Relaxed structures from a DFT study of the Σ99 (771)[1-10] symmetric tilt grain boundary in diamond-cubic Si

They can include metastable forms and reference structures, such as a clean host or a free molecule. Learned potentials proposed many of the starting structures, and made any amorphous part.

One form of the boundary (Si112), relaxed in r2SCAN:
112
Lattice="3.8497 0 0 1.9248 19.1518 0 0 0 30.6307" pbc="T T T"
Si 3.85 16.053 0.297
Si 1.925 14.691 0.391
Si 1.925 9.355 0.587
Si 3.85 10.71 0.595
Si 1.925 3.908 0.84
Si 3.85 5.231 0.799
Si 1.925 18.837 1.802
Si 3.85 17.512 2.195
Si 3.85 6.797 2.533
Si 1.925 8.118 2.542
Si 3.85 12.164 2.497
Si 1.925 13.547 2.484
Si 1.925 2.717 2.79
Si 3.85 1.475 3.264
Si 1.925 4.276 4.453
Si 3.85 5.542 4.453
Si 1.925 9.486 4.453
Si 3.85 10.841 4.453
Si 1.925 14.965 4.453
Si 3.85 16.383 4.453
Si 3.85 1.475 5.641
Si 1.925 2.717 6.116
Si 3.85 6.797 6.372
Si 1.925 8.118 6.363
Si 3.85 12.164 6.408
Si 1.925 13.547 6.421
Si 3.85 17.512 6.711
Si 1.925 18.837 7.104
Si 1.925 3.908 8.065
Si 3.85 5.231 8.106
Si 1.925 9.355 8.318
Si 3.85 10.71 8.31
Si 1.925 14.691 8.514
Si 3.85 16.053 8.609
Si 3.85 0.882 9.254
Si 1.925 2.214 9.634
Si 3.85 6.422 10.08
Si 1.925 7.769 10.094
Si 3.85 11.853 10.344
Si 1.925 13.212 10.382
Si 3.85 17.214 10.733
Si 1.925 18.55 11.055
Si 1.925 3.424 11.677
Si 3.85 4.788 11.789
Si 1.925 8.902 12.11
Si 3.85 10.25 12.111
Si 1.925 14.364 12.432
Si 3.85 15.727 12.543
Si 3.85 0.602 13.166
Si 1.925 1.937 13.487
Si 3.85 5.94 13.838
Si 1.925 7.299 13.877
Si 3.85 11.383 14.127
Si 1.925 12.73 14.14
Si 3.85 16.937 14.587
Si 1.925 18.27 14.967
Si 1.925 3.099 15.612
Si 3.85 4.461 15.707
Si 1.925 8.442 15.91
Si 3.85 9.797 15.902
Si 1.925 13.921 16.114
Si 3.85 15.244 16.156
Si 3.85 0.314 17.117
Si 1.925 1.64 17.51
Si 3.85 5.605 17.8
Si 1.925 6.988 17.813
Si 1.925 12.355 17.848
Si 3.85 11.034 17.858
Si 3.85 16.435 18.105
Si 1.925 17.677 18.58
Si 1.925 2.769 19.768
Si 3.85 4.186 19.768
Si 1.925 8.311 19.768
Si 3.85 9.666 19.768
Si 1.925 13.61 19.768
Si 3.85 14.876 19.768
Si 1.925 17.677 20.956
Si 3.85 16.435 21.431
Si 3.85 5.605 21.736
Si 1.925 6.988 21.723
Si 3.85 11.034 21.678
Si 1.925 12.355 21.687
Si 1.925 1.64 22.026
Si 3.85 0.314 22.419
Si 1.925 13.921 23.422
Si 3.85 15.244 23.38
Si 1.925 8.442 23.626
Si 3.85 9.797 23.634
Si 3.85 4.461 23.829
Si 1.925 3.099 23.924
Si 1.925 18.27 24.569
Si 3.85 16.937 24.949
Si 3.85 11.383 25.409
Si 1.925 12.73 25.396
Si 3.85 5.94 25.698
Si 1.925 7.299 25.659
Si 1.925 1.937 26.049
Si 3.85 0.602 26.37
Si 3.85 15.727 26.993
Si 1.925 14.364 27.104
Si 1.925 8.902 27.426
Si 3.85 10.25 27.425
Si 3.85 4.788 27.747
Si 1.925 3.424 27.859
Si 1.925 18.55 28.481
Si 3.85 17.214 28.803
Si 3.85 11.853 29.192
Si 1.925 13.212 29.154
Si 1.925 7.769 29.442
Si 3.85 6.422 29.456
Si 1.925 2.214 29.902
Si 3.85 0.882 30.282

One form of the boundary (Si116), relaxed in r2SCAN:
116
Lattice="3.8497 0 0 1.9248 19.1518 0 0 0 31.7731" pbc="T T T"
Si 2.887 8.806 0.209
Si 0.962 7.433 0.437
Si 0.962 1.98 0.938
Si 2.887 3.322 0.89
Si 2.887 15.83 1.234
Si 4.812 17.172 1.187
Si 4.812 11.719 1.688
Si 2.887 10.346 1.916
Si 0.962 6.225 2.491
Si 2.887 4.867 2.702
Si 0.962 0.881 3.016
Si 4.812 18.691 3.044
Si 2.887 14.694 3.284
Si 4.812 13.348 3.372
Si 2.887 9.094 3.913
Si 0.962 7.741 4.264
Si 2.887 3.731 4.834
Si 0.962 2.369 4.906
Si 2.887 16.228 5.105
Si 4.812 17.572 5.102
Si 4.812 12.14 5.346
Si 2.887 10.815 5.431
Si 0.962 6.54 6.391
Si 2.887 5.2 6.747
Si 0.962 1.241 7.015
Si 4.812 19.015 7.027
Si 4.812 13.687 7.089
Si 2.887 15.004 7.08
Si 2.887 9.605 7.357
Si 0.962 8.357 7.82
Si 0.962 2.648 9.006
Si 2.887 4.064 9.006
Si 2.887 11.165 9.006
Si 4.812 12.43 9.006
Si 2.887 16.361 9.006
Si 4.812 17.711 9.006
Si 0.962 8.357 10.191
Si 2.887 9.605 10.655
Si 4.812 13.687 10.923
Si 2.887 15.004 10.931
Si 0.962 1.241 10.996
Si 4.812 19.015 10.985
Si 2.887 5.2 11.264
Si 0.962 6.54 11.62
Si 2.887 10.815 12.58
Si 4.812 12.14 12.665
Si 2.887 16.228 12.906
Si 4.812 17.572 12.909
Si 0.962 2.369 13.105
Si 2.887 3.731 13.177
Si 0.962 7.741 13.747
Si 2.887 9.094 14.098
Si 4.812 13.348 14.639
Si 2.887 14.694 14.727
Si 0.962 0.881 14.995
Si 4.812 18.691 14.967
Si 2.887 4.867 15.309
Si 0.962 6.225 15.521
Si 2.887 10.346 16.095
Si 4.812 11.719 16.324
Si 2.887 15.83 16.777
Si 4.812 17.172 16.824
Si 0.962 1.98 17.073
Si 2.887 3.322 17.121
Si 0.962 7.433 17.574
Si 2.887 8.806 17.803
Si 4.812 12.927 18.377
Si 2.887 14.285 18.588
Si 0.962 0.461 18.93
Si 4.812 18.271 18.902
Si 2.887 4.458 19.171
Si 0.962 5.804 19.259
Si 2.887 10.058 19.799
Si 4.812 11.411 20.151
Si 2.887 15.42 20.721
Si 4.812 16.783 20.792
Si 0.962 1.579 20.989
Si 2.887 2.923 20.992
Si 0.962 7.012 21.233
Si 2.887 8.337 21.318
Si 4.812 12.612 22.278
Si 2.887 13.951 22.634
Si 0.962 0.136 22.913
Si 4.812 17.911 22.902
Si 2.887 4.148 22.966
Si 0.962 5.465 22.975
Si 2.887 9.547 23.243
Si 4.812 10.795 23.707
Si 0.962 1.441 24.892
Si 2.887 2.791 24.892
Si 0.962 6.722 24.892
Si 2.887 7.986 24.892
Si 2.887 15.088 24.892
Si 4.812 16.503 24.892
Si 4.812 10.795 26.077
Si 2.887 9.547 26.541
Si 2.887 4.148 26.818
Si 0.962 5.465 26.809
Si 0.962 0.136 26.871
Si 4.812 17.911 26.882
Si 2.887 13.951 27.15
Si 4.812 12.612 27.506
Si 2.887 8.337 28.467
Si 0.962 7.012 28.551
Si 0.962 1.579 28.796
Si 2.887 2.923 28.792
Si 4.812 16.783 28.992
Si 2.887 15.42 29.064
Si 4.812 11.411 29.633
Si 2.887 10.058 29.985
Si 0.962 5.804 30.526
Si 2.887 4.458 30.613
Si 0.962 0.461 30.854
Si 4.812 18.271 30.882
Si 2.887 14.285 31.196
Si 4.812 12.927 31.407

One form of the boundary (Si120), relaxed in r2SCAN:
120
Lattice="3.8497 0 0 1.9248 19.1518 0 0 0 32.9054" pbc="T T T"
Si 2.887 5.971 0.153
Si 0.962 4.619 0.315
Si 2.887 0.667 0.701
Si 2.887 18.485 0.796
Si 4.812 14.533 1.183
Si 2.887 13.181 1.345
Si 0.962 8.97 1.749
Si 2.887 7.576 1.852
Si 0.962 3.472 2.397
Si 2.887 2.133 2.597
Si 2.887 17.386 2.916
Si 4.812 16.046 3.014
Si 2.887 12.005 3.35
Si 4.812 10.641 3.4
Si 2.887 6.356 3.861
Si 0.962 5.001 4.183
Si 2.887 1.028 4.758
Si 2.887 18.83 4.843
Si 2.887 13.561 5.124
Si 4.812 14.911 5.077
Si 2.887 8.083 5.393
Si 0.962 9.419 5.352
Si 0.962 3.825 6.328
Si 2.887 2.492 6.687
Si 4.812 16.341 7
Si 2.887 17.715 6.973
Si 4.812 10.988 7.071
Si 2.887 12.312 7.072
Si 2.887 6.881 7.328
Si 0.962 5.627 7.785
Si 2.887 1.374 8.975
Si 2.887 8.451 8.975
Si 4.812 9.72 8.975
Si 2.887 13.678 8.975
Si 4.812 15.03 8.975
Si 2.887 19.117 8.975
Si 0.962 5.627 10.166
Si 2.887 6.881 10.623
Si 4.812 10.988 10.879
Si 2.887 12.312 10.879
Si 4.812 16.341 10.95
Si 2.887 17.715 10.977
Si 2.887 2.492 11.263
Si 0.962 3.825 11.622
Si 2.887 8.083 12.558
Si 0.962 9.419 12.598
Si 2.887 13.561 12.827
Si 4.812 14.911 12.874
Si 2.887 18.83 13.108
Si 2.887 1.028 13.193
Si 0.962 5.001 13.768
Si 2.887 6.356 14.089
Si 4.812 10.641 14.551
Si 2.887 12.005 14.601
Si 4.812 16.046 14.936
Si 2.887 17.386 15.034
Si 2.887 2.133 15.354
Si 0.962 3.472 15.553
Si 2.887 7.576 16.098
Si 0.962 8.97 16.201
Si 2.887 13.181 16.606
Si 4.812 14.533 16.767
Si 2.887 0.667 17.249
Si 2.887 18.485 17.154
Si 0.962 4.619 17.636
Si 2.887 5.971 17.797
Si 4.812 10.182 18.202
Si 2.887 11.575 18.305
Si 4.812 15.68 18.85
Si 2.887 17.019 19.05
Si 2.887 1.765 19.369
Si 0.962 3.106 19.467
Si 2.887 7.147 19.802
Si 0.962 8.51 19.853
Si 2.887 12.796 20.314
Si 4.812 14.151 20.636
Si 2.887 18.124 21.211
Si 2.887 0.322 21.296
Si 0.962 4.241 21.529
Si 2.887 5.591 21.576
Si 4.812 9.733 21.805
Si 2.887 11.069 21.845
Si 4.812 15.326 22.781
Si 2.887 16.66 23.14
Si 2.887 1.436 23.426
Si 0.962 2.81 23.453
Si 2.887 6.84 23.524
Si 0.962 8.164 23.524
Si 2.887 12.271 23.781
Si 4.812 13.525 24.238
Si 2.887 0.035 25.428
Si 0.962 4.122 25.428
Si 2.887 5.474 25.428
Si 0.962 9.432 25.428
Si 2.887 10.701 25.428
Si 2.887 17.778 25.428
Si 4.812 13.525 26.618
Si 2.887 12.271 27.075
Si 2.887 6.84 27.332
Si 0.962 8.164 27.332
Si 2.887 1.436 27.43
Si 0.962 2.81 27.403
Si 2.887 16.66 27.716
Si 4.812 15.326 28.075
Si 2.887 11.069 29.011
Si 4.812 9.733 29.051
Si 0.962 4.241 29.327
Si 2.887 5.591 29.28
Si 2.887 0.322 29.56
Si 2.887 18.124 29.645
Si 4.812 14.151 30.22
Si 2.887 12.796 30.542
Si 0.962 8.51 31.003
Si 2.887 7.147 31.054
Si 0.962 3.106 31.389
Si 2.887 1.765 31.487
Si 2.887 17.019 31.806
Si 4.812 15.68 32.006
Si 2.887 11.575 32.551
Si 4.812 10.182 32.654

The cleaved cell (Si112, net moment 2 μB), relaxed in r2SCAN with forces of up to 0.22 eV/Å left:
112
Lattice="3.8497 0 0 1.9248 19.1518 0 0 0 43.6307" pbc="T T F"
Si 3.224 1.018 6.742
Si 2.499 3.559 7.021
Si 3.244 18.957 7.319
Si 0.552 4.623 7.841
Si 3.853 11.023 7.827
Si 1.937 9.86 8.309
Si 1.733 15.459 8.254
Si 3.634 16.806 8.359
Si 3.886 1.303 9.012
Si 1.819 2.813 9.187
Si 3.956 6.478 9.331
Si 2.009 7.84 9.395
Si 3.781 12.354 9.775
Si 1.839 13.733 9.903
Si 3.752 17.655 10.558
Si 5.682 18.967 10.79
Si 1.938 3.91 11.238
Si 3.868 5.229 11.315
Si 1.925 9.292 11.391
Si 3.836 10.704 11.521
Si 1.881 14.73 12.05
Si 3.806 16.064 12.254
Si 3.808 1.025 12.803
Si 1.89 2.351 12.984
Si 3.819 6.463 13.291
Si 1.896 7.813 13.301
Si 3.825 11.771 13.65
Si 1.897 13.141 13.779
Si 3.814 17.285 14.276
Si 1.89 18.625 14.545
Si 1.887 3.553 15.013
Si 3.813 4.903 15.098
Si 1.896 8.897 15.381
Si 3.82 10.235 15.447
Si 1.896 14.348 15.817
Si 3.82 15.723 15.99
Si 3.815 0.688 16.601
Si 1.89 2.036 16.839
Si 3.817 6.003 17.175
Si 1.892 7.349 17.202
Si 3.819 11.382 17.47
Si 1.894 12.728 17.518
Si 3.819 16.968 18.004
Si 1.893 18.317 18.371
Si 1.891 3.167 18.974
Si 3.816 4.525 19.059
Si 1.892 8.482 19.252
Si 3.817 9.829 19.266
Si 1.893 13.937 19.486
Si 3.818 15.262 19.549
Si 3.818 0.359 20.51
Si 1.893 1.695 20.876
Si 3.817 5.66 21.16
Si 1.892 7.037 21.168
Si 3.818 11.064 21.226
Si 1.893 12.382 21.223
Si 3.818 16.463 21.485
Si 1.893 17.707 21.956
Si 1.892 2.83 23.136
Si 3.817 4.245 23.139
Si 1.892 8.351 23.136
Si 3.817 9.701 23.141
Si 1.893 13.639 23.138
Si 3.817 14.904 23.141
Si 1.893 17.705 24.33
Si 3.818 16.46 24.8
Si 3.817 5.659 25.12
Si 1.893 7.036 25.102
Si 3.817 11.062 25.057
Si 1.893 12.381 25.053
Si 1.892 1.699 25.393
Si 3.817 0.365 25.765
Si 3.817 15.258 26.736
Si 1.893 13.931 26.793
Si 1.893 8.477 27.018
Si 3.817 9.826 27.018
Si 3.817 4.528 27.227
Si 1.893 3.169 27.298
Si 1.893 18.317 27.899
Si 3.817 16.977 28.27
Si 3.817 11.377 28.818
Si 1.893 12.726 28.763
Si 3.817 6.005 29.12
Si 1.893 7.353 29.07
Si 1.893 2.023 29.422
Si 3.817 0.683 29.671
Si 3.817 15.749 30.287
Si 1.893 14.38 30.432
Si 1.892 8.88 30.905
Si 3.817 10.241 30.854
Si 3.818 4.861 31.186
Si 1.893 3.523 31.251
Si 1.893 18.618 31.732
Si 3.817 17.284 32.034
Si 1.893 13.258 32.5
Si 3.817 11.873 32.599
Si 3.817 6.373 33.027
Si 1.892 7.729 32.955
Si 1.893 2.334 33.292
Si 3.817 1.034 33.493
Si 3.817 16.202 34.138
Si 1.892 14.83 34.272
Si 3.817 10.592 34.618
Si 1.892 9.26 34.758
Si 1.893 3.827 35.058
Si 3.817 5.105 35.084
Si 1.893 18.599 35.181
Si 3.817 12.558 35.806
Si 3.818 17.614 36.062
Si 3.818 7.062 36.289
Si 1.892 13.72 36.356
Si 1.893 8.217 36.889

The cleaved cell (Si112, net moment 2 μB), relaxed in r2SCAN:
112
Lattice="3.8497 0 0 1.9248 19.1518 0 0 0 43.6307" pbc="T T F"
Si 1.926 2.897 6.755
Si 1.926 8.255 7.136
Si 3.851 1.717 7.301
Si 3.851 7.084 7.775
Si 1.926 13.621 7.763
Si 3.851 12.442 8.291
Si 3.851 17.593 8.329
Si 1.926 18.879 8.44
Si 1.926 3.879 8.903
Si 3.851 5.185 9.092
Si 1.926 9.156 9.347
Si 3.851 10.493 9.501
Si 1.926 14.708 9.865
Si 3.851 16.046 10.048
Si 3.851 0.996 10.512
Si 1.926 2.341 10.694
Si 3.851 6.334 11.153
Si 1.926 7.677 11.194
Si 3.851 11.78 11.521
Si 1.926 13.153 11.629
Si 3.851 17.26 12.071
Si 1.926 18.605 12.299
Si 1.926 3.448 12.801
Si 3.851 4.784 12.937
Si 1.926 8.831 13.227
Si 3.851 10.181 13.282
Si 1.926 14.331 13.669
Si 3.851 15.707 13.809
Si 3.851 0.627 14.39
Si 1.926 1.964 14.643
Si 3.851 5.933 14.994
Si 1.926 7.283 15.04
Si 3.851 11.338 15.299
Si 1.926 12.687 15.35
Si 3.851 16.925 15.829
Si 1.926 18.268 16.178
Si 1.926 3.105 16.781
Si 3.851 4.462 16.878
Si 1.926 8.42 17.083
Si 3.851 9.77 17.087
Si 1.926 13.886 17.32
Si 3.851 15.211 17.368
Si 3.851 0.311 18.319
Si 1.926 1.642 18.693
Si 3.851 5.597 18.982
Si 1.926 6.975 18.996
Si 3.851 11.007 19.047
Si 1.926 12.326 19.051
Si 3.851 16.414 19.303
Si 1.926 17.659 19.768
Si 1.926 2.773 20.962
Si 3.851 4.186 20.962
Si 1.926 8.29 20.961
Si 3.851 9.641 20.96
Si 1.926 13.588 20.963
Si 3.851 14.853 20.957
Si 1.926 17.66 22.144
Si 3.851 16.414 22.611
Si 3.851 5.597 22.944
Si 1.926 6.975 22.926
Si 3.851 11.007 22.872
Si 1.926 12.326 22.876
Si 1.926 1.645 23.229
Si 3.851 0.312 23.591
Si 3.851 15.212 24.548
Si 1.926 13.886 24.61
Si 1.926 8.419 24.838
Si 3.851 9.769 24.83
Si 3.851 4.466 25.05
Si 1.926 3.11 25.143
Si 1.926 18.274 25.728
Si 3.851 16.929 26.082
Si 3.851 11.326 26.624
Si 1.926 12.678 26.579
Si 3.851 5.935 26.938
Si 1.926 7.282 26.881
Si 1.926 1.974 27.283
Si 3.851 0.632 27.512
Si 3.851 15.71 28.102
Si 1.926 14.337 28.251
Si 3.851 10.17 28.642
Si 1.926 8.817 28.702
Si 3.851 4.811 29.012
Si 1.926 3.472 29.125
Si 1.926 18.605 29.588
Si 3.851 17.26 29.835
Si 1.926 13.146 30.284
Si 3.851 11.776 30.386
Si 1.926 7.67 30.742
Si 3.851 6.324 30.834
Si 1.926 2.325 31.204
Si 3.851 0.989 31.358
Si 3.851 16.096 31.889
Si 1.926 14.735 32.036
Si 3.851 10.574 32.416
Si 1.926 9.212 32.537
Si 3.851 5.196 32.904
Si 1.926 3.847 33.018
Si 1.926 18.971 33.403
Si 3.851 17.651 33.635
Si 1.926 13.49 34.086
Si 3.851 12.175 34.193
Si 1.926 8.062 34.591
Si 3.851 6.715 34.711
Si 1.926 2.616 35.097
Si 3.851 1.329 35.157
Si 1.926 15.47 35.255
Si 3.851 10.465 35.736
Si 3.851 16.655 35.785
Si 1.926 4.596 36.275
Si 1.926 9.429 36.526
Si 3.851 5.758 36.876
